Relaxed structures: P42/mnm TiO2(110) on F-43m BP(110)

3 cells of TiO2(110) on 4 of BP(110), with [1-10] along [1-10]; the film is strained by +2.1% and −1.3% in the plane and −0.5% along its normal. The learned potential PET-MAD placed the film on the substrate, for up to three pairs of terminations. DFT then relaxed up to 6 Å on each side of the interface, with the rest of the substrate held and the rest of the film rigid, and the same atoms of each slab alone.

The strained slab of P42/mnm TiO2(110) alone (72 O and 36 Ti atoms), relaxed in r2SCAN+rVV10:
108
Lattice="6.4021 0 0 0 9.0539 0 0 0 32" pbc="T T F"
O 4.035 2.864 6.675
O 4.035 5.882 6.676
O 4.035 8.9 6.675
Ti 4.039 1.348 7.71
Ti 4.038 4.366 7.71
Ti 4.036 7.384 7.711
O 2.038 1.357 7.799
O 6.038 1.357 7.788
O 2.038 4.375 7.799
O 6.038 4.375 7.788
O 2.037 7.393 7.798
O 6.037 7.393 7.788
Ti 0.839 2.865 8.108
Ti 0.832 5.883 8.108
Ti 0.835 8.901 8.108
O 4.034 2.87 9.204
O 4.034 5.889 9.203
O 4.034 8.906 9.204
O 0.83 2.868 9.896
O 0.829 5.886 9.896
O 0.83 8.904 9.896
Ti 3.978 2.868 11.04
Ti 3.982 5.886 11.04
Ti 3.978 8.903 11.04
O 2.753 1.359 11.143
O 2.752 4.377 11.144
O 2.752 7.395 11.143
O 5.309 1.36 11.155
O 5.31 4.378 11.155
O 5.309 7.395 11.155
Ti 0.772 1.359 11.258
Ti 0.774 4.377 11.259
Ti 0.774 7.396 11.259
O 0.831 2.868 12.421
O 0.831 5.886 12.421
O 0.831 8.904 12.421
O 4.035 2.868 13.123
O 4.035 5.886 13.123
O 4.035 8.904 13.123
O 2.083 1.364 14.384
Ti 4.035 1.359 14.386
O 5.985 1.354 14.387
Ti 0.833 2.868 14.386
O 2.083 4.382 14.384
Ti 4.035 4.377 14.386
O 5.985 4.372 14.387
Ti 0.833 5.886 14.386
O 2.083 7.4 14.384
Ti 4.035 7.395 14.386
O 5.985 7.39 14.387
Ti 0.833 8.904 14.386
O 4.032 2.868 15.649
O 4.032 5.886 15.649
O 4.032 8.904 15.649
O 0.834 2.868 16.351
O 0.834 5.886 16.351
O 0.834 8.904 16.351
Ti 0.834 1.359 17.615
O 2.784 1.354 17.615
O 5.284 1.364 17.613
Ti 4.035 2.868 17.614
Ti 0.834 4.377 17.615
O 2.784 4.372 17.615
O 5.284 4.382 17.613
Ti 4.035 5.886 17.614
Ti 0.834 7.395 17.615
O 2.784 7.39 17.615
O 5.284 7.4 17.613
Ti 4.035 8.904 17.614
O 0.831 2.868 18.877
O 0.831 5.886 18.877
O 0.831 8.904 18.877
O 4.035 2.868 19.58
O 4.035 5.886 19.58
O 4.035 8.904 19.58
Ti 4.061 1.36 20.734
Ti 4.061 4.378 20.734
Ti 4.061 7.396 20.734
O 2.116 1.357 20.864
O 5.954 1.357 20.862
O 2.116 4.374 20.864
O 5.954 4.375 20.862
O 2.116 7.392 20.864
O 5.954 7.393 20.862
Ti 0.857 2.866 20.97
Ti 0.857 5.884 20.97
Ti 0.857 8.902 20.97
O 4.034 2.869 22.096
O 4.034 5.887 22.096
O 4.034 8.905 22.096
O 0.832 2.863 22.806
O 0.832 5.881 22.806
O 0.832 8.899 22.806
Ti 4.036 2.871 23.878
Ti 4.036 5.889 23.878
Ti 4.036 8.907 23.878
O 2.829 1.36 24.198
O 5.236 1.361 24.201
O 2.829 4.378 24.198
O 5.236 4.38 24.201
O 2.829 7.396 24.198
O 5.236 7.397 24.201
Ti 0.835 1.375 24.298
Ti 0.835 4.393 24.298
Ti 0.835 7.41 24.298
O 0.833 2.874 25.334
O 0.833 5.892 25.334
O 0.833 8.91 25.334
